Relaxed crystal structures

Gd3Au3Bi4 (I-43d), relaxed in r2SCAN+rVV10:
{"group": "I-43d", "cell": {"a": 10.1}, "sites": [["Gd", "12a", 0.375, 0, 0.25], ["Au", "12b", 0.875, 0, 0.25], ["Bi", "16c", 0.09, 0.09, 0.09]]}

Gd3Cu3Sb4 (I-43d), relaxed in r2SCAN+rVV10:
{"group": "I-43d", "cell": {"a": 9.566}, "sites": [["Gd", "12a", 0.375, 0, 0.25], ["Cu", "12b", 0.875, 0, 0.25], ["Sb", "16c", 0.0789, 0.0789, 0.0789]]}

Y3Cu3As4 (R-3m), relaxed in r2SCAN+rVV10:
{"group": "R-3m", "cell": {"a": 4.086, "c": 40.096}, "sites": [["Y", "3a", 0, 0, 0], ["Y", "6c", 0, 0, 0.4168], ["Cu", "3b", 0, 0, 0.5], ["Cu", "6c", 0, 0, 0.1906], ["As", "6c", 0, 0, 0.1257], ["As", "6c", 0, 0, 0.2915]]}

La3Cu3As4 (R-3m), relaxed in r2SCAN+rVV10:
{"group": "R-3m", "cell": {"a": 4.225, "c": 42.467}, "sites": [["La", "3a", 0, 0, 0], ["La", "6c", 0, 0, 0.4193], ["Cu", "3b", 0, 0, 0.5], ["Cu", "6c", 0, 0, 0.189], ["As", "6c", 0, 0, 0.1291], ["As", "6c", 0, 0, 0.2902]]}

La3Cu3As4 (C2/m), relaxed in r2SCAN+rVV10:
{"group": "C2/m", "cell": {"a": 7.29, "b": 4.297, "c": 14.397, "beta": 102.69}, "sites": [["La", "2a", 0, 0, 0], ["La", "4i", 0.4415, 0, 0.2587], ["Cu", "2d", 0, 0.5, 0.5], ["Cu", "4i", 0.1546, 0, 0.5685], ["As", "4i", 0.1658, 0, 0.3889], ["As", "4i", 0.2789, 0, 0.8704]]}

La3Cu3As4 (C2/m), relaxed in r2SCAN:
{"group": "C2/m", "cell": {"a": 7.325, "b": 4.317, "c": 14.459, "beta": 102.78}, "sites": [["La", "2a", 0, 0, 0], ["La", "4i", 0.4424, 0, 0.2586], ["Cu", "2d", 0, 0.5, 0.5], ["Cu", "4i", 0.1534, 0, 0.5682], ["As", "4i", 0.1672, 0, 0.3888], ["As", "4i", 0.2785, 0, 0.8705]]}

Ac3Cu3As4 (C2/m), relaxed in r2SCAN+rVV10:
{"group": "C2/m", "cell": {"a": 7.497, "b": 4.411, "c": 14.903, "beta": 103.24}, "sites": [["Ac", "2a", 0, 0, 0], ["Ac", "4i", 0.4486, 0, 0.2623], ["Cu", "2d", 0, 0.5, 0.5], ["Cu", "4i", 0.1453, 0, 0.5648], ["As", "4i", 0.178, 0, 0.3951], ["As", "4i", 0.2753, 0, 0.8685]]}

Ce3Cu3Sb4 (I-43d), relaxed in r2SCAN+rVV10:
{"group": "I-43d", "cell": {"a": 9.751}, "sites": [["Ce", "12a", 0.375, 0, 0.25], ["Cu", "12b", 0.875, 0, 0.25], ["Sb", "16c", 0.0788, 0.0788, 0.0788]]}
